Relaxed structures from a DFT study of Mo(CH2CHCH2)Cp(CO)2 adsorbed on Mo(110) precovered with 4.6 H per nm²

They can include metastable forms and reference structures, such as a clean host or a free molecule. Learned potentials proposed many of the starting structures, and made any amorphous part.

A slab (C10H18Mo101O2), relaxed in rev-vdW-DF2 with the first 50 atoms held:
131
Lattice="13.6343 0 0 -4.5448 12.8545 0 0 0 25" pbc="T T F"
Mo 0 0 6
Mo 2.727 0 6
Mo 5.454 0 6
Mo 8.181 0 6
Mo 10.907 0 6
Mo -0.909 2.571 6
Mo 1.818 2.571 6
Mo 4.545 2.571 6
Mo 7.272 2.571 6
Mo 9.998 2.571 6
Mo -1.818 5.142 6
Mo 0.909 5.142 6
Mo 3.636 5.142 6
Mo 6.363 5.142 6
Mo 9.089 5.142 6
Mo -2.727 7.713 6
Mo 0 7.713 6
Mo 2.727 7.713 6
Mo 5.454 7.713 6
Mo 8.181 7.713 6
Mo -3.636 10.284 6
Mo -0.909 10.284 6
Mo 1.818 10.284 6
Mo 4.545 10.284 6
Mo 7.272 10.284 6
Mo 0.909 1.286 8.226
Mo 3.636 1.286 8.226
Mo 6.363 1.286 8.226
Mo 9.089 1.286 8.226
Mo 11.816 1.286 8.226
Mo 0 3.856 8.226
Mo 2.727 3.856 8.226
Mo 5.454 3.856 8.226
Mo 8.181 3.856 8.226
Mo 10.907 3.856 8.226
Mo -0.909 6.427 8.226
Mo 1.818 6.427 8.226
Mo 4.545 6.427 8.226
Mo 7.272 6.427 8.226
Mo 9.999 6.427 8.226
Mo -1.818 8.998 8.226
Mo 0.909 8.998 8.226
Mo 3.636 8.998 8.226
Mo 6.363 8.998 8.226
Mo 9.089 8.998 8.226
Mo -2.727 11.569 8.226
Mo 0 11.569 8.226
Mo 2.727 11.569 8.226
Mo 5.454 11.569 8.226
Mo 8.181 11.569 8.226
Mo 0.004 0.007 10.445
Mo 9.954 2.556 10.441
Mo 3.637 5.131 10.439
Mo 6.357 5.103 10.439
Mo -1.812 5.152 10.449
Mo -2.699 7.737 10.409
Mo 0.012 7.737 10.425
Mo -3.625 10.305 10.431
Mo 0.896 12.839 10.438
Mo 3.632 12.843 10.442
Mo 6.377 12.847 10.446
Mo 2.715 0.015 10.461
Mo 1.798 2.582 10.469
Mo 4.522 2.551 10.453
Mo 7.248 2.558 10.451
Mo 12.705 2.584 10.481
Mo 0.891 5.146 10.491
Mo 9.086 5.128 10.465
Mo 2.734 7.713 10.458
Mo 5.478 7.695 10.469
Mo 8.196 7.716 10.462
Mo -0.905 10.306 10.462
Mo 1.83 10.287 10.463
Mo 4.581 10.268 10.472
Mo 7.299 10.264 10.48
Mo 9.129 1.205 12.566
Mo 3.65 1.276 12.582
Mo 6.362 1.262 12.592
Mo 11.795 1.308 12.606
Mo 10.831 3.796 12.617
Mo 5.398 3.887 12.636
Mo 4.604 6.403 12.629
Mo 7.309 6.353 12.604
Mo 1.845 6.465 12.602
Mo 10.105 6.498 12.593
Mo -1.785 9.008 12.582
Mo 0.948 8.998 12.614
Mo 3.697 8.979 12.649
Mo 9.142 8.976 12.649
Mo 2.753 11.52 12.598
Mo -2.731 11.584 12.591
Mo 0.003 11.588 12.639
Mo 5.438 11.567 12.598
Mo 8.226 11.584 12.618
Mo 0.926 1.321 12.655
Mo -0.025 3.911 12.706
Mo 2.729 3.866 12.651
Mo -0.901 6.477 12.656
Mo 8.098 3.786 12.841
Mo 6.41 8.999 12.757
H 13.115 0.403 13.725
H 3.108 5.523 13.723
H 2.201 8.13 13.746
H -1.446 10.659 13.704
H 1.295 10.681 13.727
H 6.751 10.721 13.749
H 1.293 2.967 13.785
H 4.958 8.066 13.791
C 11.304 5.242 14.059
C 8.552 7.208 14.076
C 7.844 1.941 14.329
O -1.006 5.304 14.406
O 8.198 8.462 14.464
H 6.89 1.339 14.585
C 6.493 3.967 14.665
H 8.686 1.34 14.763
H 5.598 3.273 14.752
Mo 9.407 5.489 14.902
C 7.757 3.291 14.96
H 6.319 4.907 15.2
H 8.242 3.382 15.932
H 10.547 7.952 16.222
C 10.134 6.999 16.545
H -1.707 5.66 16.598
C 10.858 5.79 16.735
C 8.755 6.736 16.818
H 7.95 7.463 16.752
C 9.931 4.774 17.106
C 8.632 5.373 17.177
H 10.182 3.738 17.321
H 7.703 4.873 17.443

A slab (C10H18Mo101O2), relaxed in rev-vdW-DF2 with the first 50 atoms held:
131
Lattice="13.6343 0 0 -4.5448 12.8545 0 0 0 25" pbc="T T F"
Mo 0 0 6
Mo 2.727 0 6
Mo 5.454 0 6
Mo 8.181 0 6
Mo 10.907 0 6
Mo -0.909 2.571 6
Mo 1.818 2.571 6
Mo 4.545 2.571 6
Mo 7.272 2.571 6
Mo 9.998 2.571 6
Mo -1.818 5.142 6
Mo 0.909 5.142 6
Mo 3.636 5.142 6
Mo 6.363 5.142 6
Mo 9.089 5.142 6
Mo -2.727 7.713 6
Mo 0 7.713 6
Mo 2.727 7.713 6
Mo 5.454 7.713 6
Mo 8.181 7.713 6
Mo -3.636 10.284 6
Mo -0.909 10.284 6
Mo 1.818 10.284 6
Mo 4.545 10.284 6
Mo 7.272 10.284 6
Mo 0.909 1.286 8.226
Mo 3.636 1.286 8.226
Mo 6.363 1.286 8.226
Mo 9.089 1.286 8.226
Mo 11.816 1.286 8.226
Mo 0 3.856 8.226
Mo 2.727 3.856 8.226
Mo 5.454 3.856 8.226
Mo 8.181 3.856 8.226
Mo 10.907 3.856 8.226
Mo -0.909 6.427 8.226
Mo 1.818 6.427 8.226
Mo 4.545 6.427 8.226
Mo 7.272 6.427 8.226
Mo 9.999 6.427 8.226
Mo -1.818 8.998 8.226
Mo 0.909 8.998 8.226
Mo 3.636 8.998 8.226
Mo 6.363 8.998 8.226
Mo 9.089 8.998 8.226
Mo -2.727 11.569 8.226
Mo 0 11.569 8.226
Mo 2.727 11.569 8.226
Mo 5.454 11.569 8.226
Mo 8.181 11.569 8.226
Mo 0.007 0.003 10.444
Mo 3.643 5.132 10.438
Mo -2.706 7.747 10.404
Mo 0.019 7.736 10.418
Mo -3.626 10.304 10.426
Mo 0.884 12.839 10.428
Mo 3.619 12.845 10.443
Mo 6.376 12.851 10.444
Mo 2.719 0.019 10.461
Mo 1.795 2.587 10.467
Mo 4.52 2.561 10.453
Mo 7.245 2.557 10.451
Mo 9.952 2.561 10.454
Mo 12.698 2.586 10.481
Mo 6.364 5.098 10.451
Mo 9.083 5.13 10.464
Mo -1.818 5.157 10.451
Mo 0.89 5.154 10.488
Mo 2.747 7.705 10.454
Mo 5.481 7.693 10.475
Mo 8.189 7.72 10.463
Mo -0.898 10.302 10.461
Mo 1.83 10.281 10.456
Mo 4.574 10.265 10.475
Mo 7.297 10.267 10.486
Mo 6.346 1.234 12.58
Mo 9.123 1.204 12.568
Mo 3.602 1.268 12.607
Mo 11.783 1.31 12.607
Mo 10.807 3.808 12.632
Mo 2.719 3.857 12.649
Mo 5.38 3.863 12.629
Mo 7.307 6.33 12.607
Mo 4.58 6.42 12.639
Mo 1.826 6.482 12.572
Mo 10.108 6.521 12.588
Mo -1.785 9.024 12.572
Mo 0.94 8.991 12.585
Mo 3.663 9.005 12.636
Mo 9.182 9.008 12.65
Mo 2.722 11.53 12.584
Mo -2.741 11.614 12.591
Mo 0.016 11.567 12.637
Mo 5.458 11.577 12.622
Mo 8.229 11.604 12.621
Mo 0.878 1.358 12.664
Mo -0.044 3.91 12.709
Mo -0.889 6.461 12.654
Mo 6.45 8.977 12.757
Mo 8.077 3.748 12.926
H 13.09 0.418 13.74
H 3.085 5.552 13.717
H -0.35 9.892 13.713
H 4 10.683 13.736
H 6.772 10.73 13.749
H 1.268 2.974 13.802
H 4.941 8.073 13.765
H -1.269 12.469 13.752
C 11.29 5.288 14.071
C 8.547 7.252 14.055
C 7.745 1.794 14.341
O -1.018 5.309 14.41
O 8.15 8.507 14.418
H 6.799 1.123 14.519
H 5.483 3.193 14.659
C 6.422 3.841 14.697
H 8.59 1.188 14.76
Mo 9.409 5.559 14.876
C 7.61 3.084 15.016
H 6.253 4.759 15.269
H 8.176 3.239 15.928
H 10.555 7.879 16.404
C 10.091 6.926 16.65
H -1.802 5.518 16.71
C 10.762 5.681 16.8
C 8.693 6.697 16.825
H 7.917 7.455 16.758
C 9.78 4.681 17.067
C 8.503 5.316 17.096
H 9.986 3.626 17.232
H 7.546 4.838 17.29

A slab (C10H18Mo101O2), relaxed in rev-vdW-DF2 with the first 50 atoms held:
131
Lattice="13.6343 0 0 -4.5448 12.8545 0 0 0 25" pbc="T T F"
Mo 0 0 6
Mo 2.727 0 6
Mo 5.454 0 6
Mo 8.181 0 6
Mo 10.907 0 6
Mo -0.909 2.571 6
Mo 1.818 2.571 6
Mo 4.545 2.571 6
Mo 7.272 2.571 6
Mo 9.998 2.571 6
Mo -1.818 5.142 6
Mo 0.909 5.142 6
Mo 3.636 5.142 6
Mo 6.363 5.142 6
Mo 9.089 5.142 6
Mo -2.727 7.713 6
Mo 0 7.713 6
Mo 2.727 7.713 6
Mo 5.454 7.713 6
Mo 8.181 7.713 6
Mo -3.636 10.284 6
Mo -0.909 10.284 6
Mo 1.818 10.284 6
Mo 4.545 10.284 6
Mo 7.272 10.284 6
Mo 0.909 1.286 8.226
Mo 3.636 1.286 8.226
Mo 6.363 1.286 8.226
Mo 9.089 1.286 8.226
Mo 11.816 1.286 8.226
Mo 0 3.856 8.226
Mo 2.727 3.856 8.226
Mo 5.454 3.856 8.226
Mo 8.181 3.856 8.226
Mo 10.907 3.856 8.226
Mo -0.909 6.427 8.226
Mo 1.818 6.427 8.226
Mo 4.545 6.427 8.226
Mo 7.272 6.427 8.226
Mo 9.999 6.427 8.226
Mo -1.818 8.998 8.226
Mo 0.909 8.998 8.226
Mo 3.636 8.998 8.226
Mo 6.363 8.998 8.226
Mo 9.089 8.998 8.226
Mo -2.727 11.569 8.226
Mo 0 11.569 8.226
Mo 2.727 11.569 8.226
Mo 5.454 11.569 8.226
Mo 8.181 11.569 8.226
Mo 9.958 2.549 10.437
Mo 3.64 5.137 10.441
Mo -1.811 5.154 10.439
Mo -2.717 7.741 10.425
Mo 0.009 7.738 10.422
Mo -3.628 10.298 10.437
Mo 4.57 10.279 10.446
Mo 0.899 12.847 10.434
Mo 6.387 12.848 10.435
Mo -4.538 12.853 10.445
Mo 2.715 0.013 10.467
Mo 1.802 2.579 10.458
Mo 4.521 2.555 10.453
Mo 7.253 2.566 10.455
Mo 12.713 2.582 10.48
Mo 0.891 5.145 10.488
Mo 6.367 5.119 10.46
Mo 9.086 5.122 10.478
Mo 2.731 7.71 10.452
Mo 5.472 7.702 10.471
Mo 8.202 7.702 10.483
Mo -0.909 10.295 10.451
Mo 1.82 10.291 10.463
Mo 7.304 10.265 10.464
Mo 3.621 12.844 10.451
Mo 9.112 1.224 12.577
Mo 3.628 1.293 12.599
Mo 6.378 1.264 12.622
Mo 11.83 1.264 12.606
Mo 10.833 3.774 12.619
Mo 2.739 3.865 12.647
Mo 5.401 3.911 12.63
Mo 4.578 6.423 12.615
Mo 10.098 6.442 12.589
Mo -0.905 6.478 12.64
Mo 1.859 6.479 12.605
Mo -1.777 9.006 12.573
Mo 0.922 9.017 12.592
Mo 6.343 8.996 12.588
Mo 2.729 11.545 12.591
Mo -2.727 11.588 12.592
Mo 0.035 11.567 12.646
Mo 5.469 11.55 12.595
Mo 8.204 11.569 12.607
Mo 0.929 1.318 12.656
Mo -0.004 3.914 12.692
Mo 7.325 6.428 12.699
Mo 3.67 8.996 12.661
Mo 9.09 8.991 12.732
Mo 8.065 3.814 12.831
H 4.903 0.387 13.732
H 13.129 0.37 13.739
H 3.101 5.538 13.732
H 2.199 8.147 13.748
H -1.44 10.661 13.71
H 4.029 10.675 13.738
H 10.621 2.171 13.753
H 1.291 2.971 13.787
C 11.329 5.201 14.054
C 8.695 7.186 14.195
C 7.872 2.026 14.358
O -0.974 5.265 14.372
H 6.913 1.471 14.642
C 6.517 4.065 14.663
O 8.724 8.43 14.676
H 8.694 1.42 14.812
H 5.636 3.379 14.819
C 7.808 3.411 14.961
Mo 9.468 5.39 14.952
H 6.358 5.024 15.172
H 8.215 3.452 15.974
H 10.887 7.714 16.237
H -1.581 5.298 16.574
C 10.396 6.804 16.575
C 11.005 5.527 16.742
C 9.012 6.676 16.903
H 8.28 7.477 16.867
C 10.001 4.606 17.14
H 10.156 3.549 17.342
C 8.767 5.328 17.251
H 7.802 4.92 17.545

A slab (C10H18Mo101O2), relaxed in rev-vdW-DF2 with the first 50 atoms held:
131
Lattice="13.6343 0 0 -4.5448 12.8545 0 0 0 25" pbc="T T F"
Mo 0 0 6
Mo 2.727 0 6
Mo 5.454 0 6
Mo 8.181 0 6
Mo 10.907 0 6
Mo -0.909 2.571 6
Mo 1.818 2.571 6
Mo 4.545 2.571 6
Mo 7.272 2.571 6
Mo 9.998 2.571 6
Mo -1.818 5.142 6
Mo 0.909 5.142 6
Mo 3.636 5.142 6
Mo 6.363 5.142 6
Mo 9.089 5.142 6
Mo -2.727 7.713 6
Mo 0 7.713 6
Mo 2.727 7.713 6
Mo 5.454 7.713 6
Mo 8.181 7.713 6
Mo -3.636 10.284 6
Mo -0.909 10.284 6
Mo 1.818 10.284 6
Mo 4.545 10.284 6
Mo 7.272 10.284 6
Mo 0.909 1.286 8.226
Mo 3.636 1.286 8.226
Mo 6.363 1.286 8.226
Mo 9.089 1.286 8.226
Mo 11.816 1.286 8.226
Mo 0 3.856 8.226
Mo 2.727 3.856 8.226
Mo 5.454 3.856 8.226
Mo 8.181 3.856 8.226
Mo 10.907 3.856 8.226
Mo -0.909 6.427 8.226
Mo 1.818 6.427 8.226
Mo 4.545 6.427 8.226
Mo 7.272 6.427 8.226
Mo 9.999 6.427 8.226
Mo -1.818 8.998 8.226
Mo 0.909 8.998 8.226
Mo 3.636 8.998 8.226
Mo 6.363 8.998 8.226
Mo 9.089 8.998 8.226
Mo -2.727 11.569 8.226
Mo 0 11.569 8.226
Mo 2.727 11.569 8.226
Mo 5.454 11.569 8.226
Mo 8.181 11.569 8.226
Mo 0.003 0.011 10.45
Mo 7.242 2.555 10.449
Mo 3.641 5.127 10.438
Mo -2.705 7.749 10.406
Mo 0.025 7.735 10.431
Mo -3.628 10.304 10.423
Mo 0.882 12.838 10.425
Mo 3.619 12.844 10.443
Mo 6.371 12.85 10.444
Mo 2.717 0.023 10.463
Mo 1.795 2.589 10.457
Mo 4.521 2.559 10.455
Mo 9.954 2.562 10.461
Mo 12.699 2.584 10.479
Mo 6.366 5.095 10.452
Mo 9.086 5.133 10.462
Mo -1.818 5.156 10.453
Mo 0.897 5.153 10.484
Mo 2.749 7.707 10.454
Mo 5.482 7.692 10.471
Mo 8.187 7.72 10.461
Mo -0.9 10.303 10.463
Mo 1.825 10.287 10.451
Mo 4.571 10.264 10.472
Mo 7.295 10.265 10.485
Mo 6.34 1.229 12.572
Mo 9.121 1.199 12.572
Mo 3.574 1.296 12.606
Mo 11.783 1.302 12.613
Mo 0.863 1.353 12.627
Mo 10.813 3.813 12.631
Mo 2.701 3.873 12.63
Mo 5.38 3.871 12.632
Mo 7.313 6.332 12.605
Mo 4.59 6.427 12.643
Mo 1.869 6.469 12.579
Mo 10.101 6.524 12.587
Mo -1.815 9.041 12.571
Mo 0.927 9.006 12.625
Mo 3.665 9 12.635
Mo 2.709 11.525 12.57
Mo -2.75 11.613 12.591
Mo -0.002 11.569 12.635
Mo 5.452 11.581 12.624
Mo 8.218 11.598 12.627
Mo -0.008 3.889 12.701
Mo -0.907 6.439 12.666
Mo 9.176 9.008 12.653
Mo 6.453 8.981 12.751
Mo 8.085 3.736 12.927
H 13.088 0.411 13.742
H 3.11 5.539 13.727
H 0.614 7.389 13.7
H -0.364 9.899 13.731
H 3.994 10.68 13.722
H -1.294 12.483 13.741
H 4.949 8.078 13.764
H 6.758 10.731 13.758
C 11.266 5.29 14.092
C 8.54 7.26 14.057
C 7.727 1.773 14.339
O -1.044 5.252 14.412
O 8.144 8.514 14.424
H 6.774 1.108 14.508
H 5.479 3.193 14.643
C 6.425 3.834 14.693
H 8.566 1.159 14.761
Mo 9.396 5.567 14.88
C 7.601 3.062 15.013
H 6.26 4.749 15.27
H 8.177 3.216 15.919
H 10.479 7.898 16.433
H -1.831 5.561 16.734
C 10.034 6.934 16.669
C 10.729 5.701 16.815
C 8.64 6.675 16.831
H 7.848 7.417 16.764
C 9.766 4.68 17.069
C 8.477 5.288 17.094
H 9.993 3.628 17.229
H 7.529 4.789 17.279
